Relaxed point defects in VZrSi (I4/mmm)

Each is one defect in a periodic cell, named by the atoms that it adds and removes. Nearby atoms may have rearranged, and its site needn't be the most stable one. Unless it was free, the lattice is the bulk crystal's, which may come from another functional.

One Zr vacancy (Si32V32Zr31), relaxed in r2SCAN:
95
Lattice="-7.4088 -7.4088 0 -7.4088 7.4088 0 0 0 -14.3913" pbc="T T T"
V -9.258 -3.707 -14.384
V -5.56 -3.707 -14.384
V -7.409 -1.856 -14.387
V -11.116 -1.849 -14.384
V -3.702 -1.849 -14.384
V -9.265 0 -14.387
V -5.553 0 -14.387
V -11.116 1.849 -14.384
V -3.702 1.849 -14.384
V -7.409 1.856 -14.387
V -9.258 3.707 -14.384
V -5.56 3.707 -14.384
Si -7.409 -3.712 -12.563
Si -3.704 -3.704 -12.574
Si -11.121 0 -12.563
Si -7.409 0 -12.575
Si -3.697 0 -12.563
Si 0 0 -12.618
Si -7.409 3.712 -12.563
Si -3.704 3.704 -12.574
Zr -5.559 -5.559 -11.856
Zr -9.26 -1.851 -11.852
Zr -5.558 -1.851 -11.852
Zr -1.85 -1.85 -11.856
Zr -9.26 1.851 -11.852
Zr -5.558 1.851 -11.852
Zr -1.85 1.85 -11.856
Zr -5.559 5.559 -11.856
Zr -7.409 -3.7 -9.728
Zr -3.704 -3.704 -9.718
Zr -11.108 0 -9.729
Zr -7.409 0 -9.736
Zr -3.71 0 -9.729
Zr -7.409 3.7 -9.728
Zr -3.704 3.704 -9.718
Si -5.602 -5.603 -9.03
Si -9.262 -1.853 -9.013
Si -5.556 -1.853 -9.013
Si -1.807 -1.806 -9.03
Si -1.807 1.806 -9.03
Si -9.262 1.853 -9.013
Si -5.556 1.853 -9.013
Si -5.602 5.603 -9.03
V -7.409 -5.567 -7.202
V -9.262 -3.713 -7.202
V -5.556 -3.713 -7.202
V -11.121 -1.853 -7.202
V -7.409 -1.852 -7.199
V -3.697 -1.853 -7.202
V -12.975 0 -7.202
V -9.261 0 -7.199
V -5.557 0 -7.199
V -1.843 0 -7.202
V -11.121 1.853 -7.202
V -7.409 1.852 -7.199
V -3.697 1.853 -7.202
V -9.262 3.713 -7.202
V -5.556 3.713 -7.202
V -7.409 5.567 -7.202
Si -5.564 -5.564 -5.384
Si -9.263 -1.855 -5.386
Si -5.554 -1.855 -5.386
Si -1.845 -1.845 -5.384
Si -1.845 1.845 -5.384
Si -9.263 1.855 -5.386
Si -5.554 1.855 -5.386
Si -5.564 5.564 -5.384
Zr -3.704 -3.704 -4.659
Zr -7.409 0 -4.655
Zr 0 0 -4.651
Zr -3.704 3.704 -4.659
Zr -7.409 -3.698 -4.647
Zr -11.107 0 -4.647
Zr -3.711 0 -4.647
Zr -7.409 3.698 -4.647
Zr -5.558 -5.558 -2.541
Zr -9.261 -1.852 -2.542
Zr -5.557 -1.852 -2.542
Zr -1.851 -1.851 -2.541
Zr -9.261 1.852 -2.542
Zr -5.557 1.852 -2.542
Zr -1.851 1.851 -2.541
Zr -5.558 5.558 -2.541
Si -7.409 -3.703 -1.814
Si -3.704 -3.704 -1.809
Si -11.112 0 -1.814
Si -7.409 0 -1.81
Si -3.706 0 -1.814
Si 0 0 -1.812
Si -7.409 3.703 -1.814
Si -3.704 3.704 -1.809
V -7.409 -5.547 -0.009
V -12.956 0 -0.009
V -1.862 0 -0.009
V -7.409 5.547 -0.009

One V vacancy (Si32V31Zr32, net moment 2.4 μB), relaxed in r2SCAN:
95
Lattice="-7.4088 -7.4088 0 -7.4088 7.4088 0 0 0 -14.3913" pbc="T T T"
Si -7.409 -3.674 -12.577
Si -3.709 -3.707 -12.585
Si -11.117 0.003 -12.585
Si -7.409 0.006 -12.566
Si -3.7 0.003 -12.585
Si -7.409 3.698 -12.566
Si -3.7 3.701 -12.585
Si -7.409 7.378 -12.577
Zr -9.248 -5.557 -11.872
Zr -5.57 -5.557 -11.872
Zr -9.264 -1.845 -11.847
Zr -5.553 -1.845 -11.847
Zr -9.264 1.852 -11.847
Zr -5.553 1.852 -11.847
Zr -9.264 5.549 -11.847
Zr -5.553 5.549 -11.847
Zr -11.106 -3.704 -9.739
Zr -7.409 -3.695 -9.738
Zr -3.711 -3.704 -9.739
Zr -11.12 0 -9.739
Zr -7.409 0.007 -9.729
Zr -3.697 0 -9.739
Zr -7.409 3.697 -9.729
Zr -7.409 7.4 -9.738
Si -9.256 -5.557 -9.022
Si -5.561 -5.557 -9.022
Si -9.262 -1.847 -9.011
Si -5.556 -1.847 -9.011
Si -9.268 1.852 -9.009
Si -5.549 1.852 -9.009
Si -9.262 5.551 -9.011
Si -5.556 5.551 -9.011
V -7.409 -5.557 -7.196
V -9.254 -3.705 -7.196
V -5.564 -3.705 -7.196
V -11.113 -1.852 -7.196
V -3.704 -1.852 -7.196
V -7.409 -1.841 -7.196
V -12.972 0.001 -7.196
V -9.272 0.007 -7.196
V -5.546 0.007 -7.196
V -1.845 0.001 -7.196
V -11.127 1.852 -7.196
V -7.409 1.852 -7.196
V -3.691 1.852 -7.196
V -9.272 3.698 -7.196
V -5.546 3.698 -7.196
V -7.409 5.545 -7.196
Si -9.256 -5.557 -5.369
Si -5.561 -5.557 -5.369
Si -9.262 -1.847 -5.381
Si -5.556 -1.847 -5.381
Si -9.268 1.852 -5.382
Si -5.549 1.852 -5.382
Si -9.262 5.551 -5.381
Si -5.556 5.551 -5.381
Zr -11.106 -3.704 -4.653
Zr -7.409 -3.695 -4.653
Zr -3.711 -3.704 -4.653
Zr -11.12 0 -4.653
Zr -7.409 0.007 -4.662
Zr -3.697 0 -4.653
Zr -7.409 3.697 -4.662
Zr -7.409 7.4 -4.653
Zr -9.248 -5.557 -2.52
Zr -5.57 -5.557 -2.52
Zr -9.264 -1.845 -2.544
Zr -5.553 -1.845 -2.544
Zr -9.264 1.852 -2.544
Zr -5.553 1.852 -2.544
Zr -9.264 5.549 -2.544
Zr -5.553 5.549 -2.544
Si -7.409 -3.674 -1.815
Si -3.709 -3.707 -1.807
Si -11.117 0.003 -1.807
Si -7.409 0.006 -1.825
Si -3.7 0.003 -1.807
Si -7.409 3.698 -1.825
Si -3.7 3.701 -1.807
Si -7.409 7.378 -1.815
V -9.231 -3.724 0
V -5.586 -3.724 0
V -11.113 -1.852 0
V -3.704 -1.852 0
V -7.409 -1.831 0
V -12.995 0.02 0
V -9.245 0.002 0
V -5.572 0.002 0
V -1.822 0.02 0
V -11.079 1.852 0
V -7.409 1.852 0
V -3.739 1.852 0
V -9.245 3.702 0
V -5.572 3.702 0
V -7.409 5.536 0

One Si vacancy (Si31V32Zr32), relaxed in r2SCAN:
95
Lattice="-7.4088 -7.4088 0 -7.4088 7.4088 0 0 0 -14.3913" pbc="T T T"
V -7.409 -5.545 -14.388
V -12.953 0 -14.388
V -1.864 0 -14.388
V -7.409 5.545 -14.388
Si -7.409 -3.72 -12.572
Si -3.704 -3.704 -12.567
Si -11.129 0 -12.572
Si -7.409 0 -12.578
Si -3.689 0 -12.572
Si -7.409 3.72 -12.572
Si -3.704 3.704 -12.567
Zr -5.552 -5.553 -11.86
Zr -9.26 -1.852 -11.851
Zr -5.557 -1.852 -11.851
Zr -1.856 -1.856 -11.86
Zr -9.26 1.852 -11.851
Zr -5.557 1.852 -11.851
Zr -1.856 1.856 -11.86
Zr -5.552 5.553 -11.86
Zr -7.409 -3.71 -9.743
Zr -3.704 -3.704 -9.737
Zr -11.118 0 -9.744
Zr -7.409 0 -9.738
Zr -3.7 0 -9.744
Zr 0 0 -9.722
Zr -7.409 3.71 -9.743
Zr -3.704 3.704 -9.737
Si -5.558 -5.558 -9.018
Si -9.261 -1.852 -9.011
Si -5.557 -1.852 -9.011
Si -1.851 -1.851 -9.018
Si -9.261 1.852 -9.011
Si -5.557 1.852 -9.011
Si -1.851 1.851 -9.018
Si -5.558 5.558 -9.018
V -7.409 -5.563 -7.201
V -9.26 -3.707 -7.198
V -5.557 -3.707 -7.198
V -11.116 -1.852 -7.198
V -7.409 -1.851 -7.197
V -3.702 -1.852 -7.198
V -12.972 0 -7.201
V -9.26 0 -7.197
V -5.557 0 -7.197
V -1.845 0 -7.201
V -11.116 1.852 -7.198
V -7.409 1.851 -7.197
V -3.702 1.852 -7.198
V -9.26 3.707 -7.198
V -5.557 3.707 -7.198
V -7.409 5.563 -7.201
Si -5.559 -5.559 -5.382
Si -9.262 -1.853 -5.384
Si -5.555 -1.853 -5.384
Si -1.85 -1.85 -5.382
Si -9.262 1.853 -5.384
Si -5.555 1.853 -5.384
Si -1.85 1.85 -5.382
Si -5.559 5.559 -5.382
Zr -7.409 -3.705 -4.657
Zr -3.704 -3.704 -4.659
Zr -11.113 0 -4.657
Zr -7.409 0 -4.658
Zr -3.704 0 -4.657
Zr -7.409 3.705 -4.657
Zr -3.704 3.704 -4.659
Zr 0 0 -4.644
Zr -5.56 -5.56 -2.538
Zr -9.262 -1.853 -2.541
Zr -5.555 -1.853 -2.541
Zr -1.849 -1.849 -2.538
Zr -1.849 1.849 -2.538
Zr -9.262 1.853 -2.541
Zr -5.555 1.853 -2.541
Zr -5.56 5.56 -2.538
Si -7.409 -3.699 -1.816
Si -3.704 -3.704 -1.817
Si -11.107 0 -1.817
Si -7.409 0 -1.812
Si -3.71 0 -1.817
Si 0 0 -1.771
Si -7.409 3.699 -1.816
Si -3.704 3.704 -1.817
V -9.261 -3.704 0
V -5.557 -3.704 0
V -11.113 -1.852 0
V -7.409 -1.851 -0.001
V -3.705 -1.852 0
V -9.259 0 -0.001
V -5.558 0 -0.001
V -11.113 1.852 0
V -7.409 1.851 -0.001
V -3.705 1.852 0
V -9.261 3.704 0
V -5.557 3.704 0
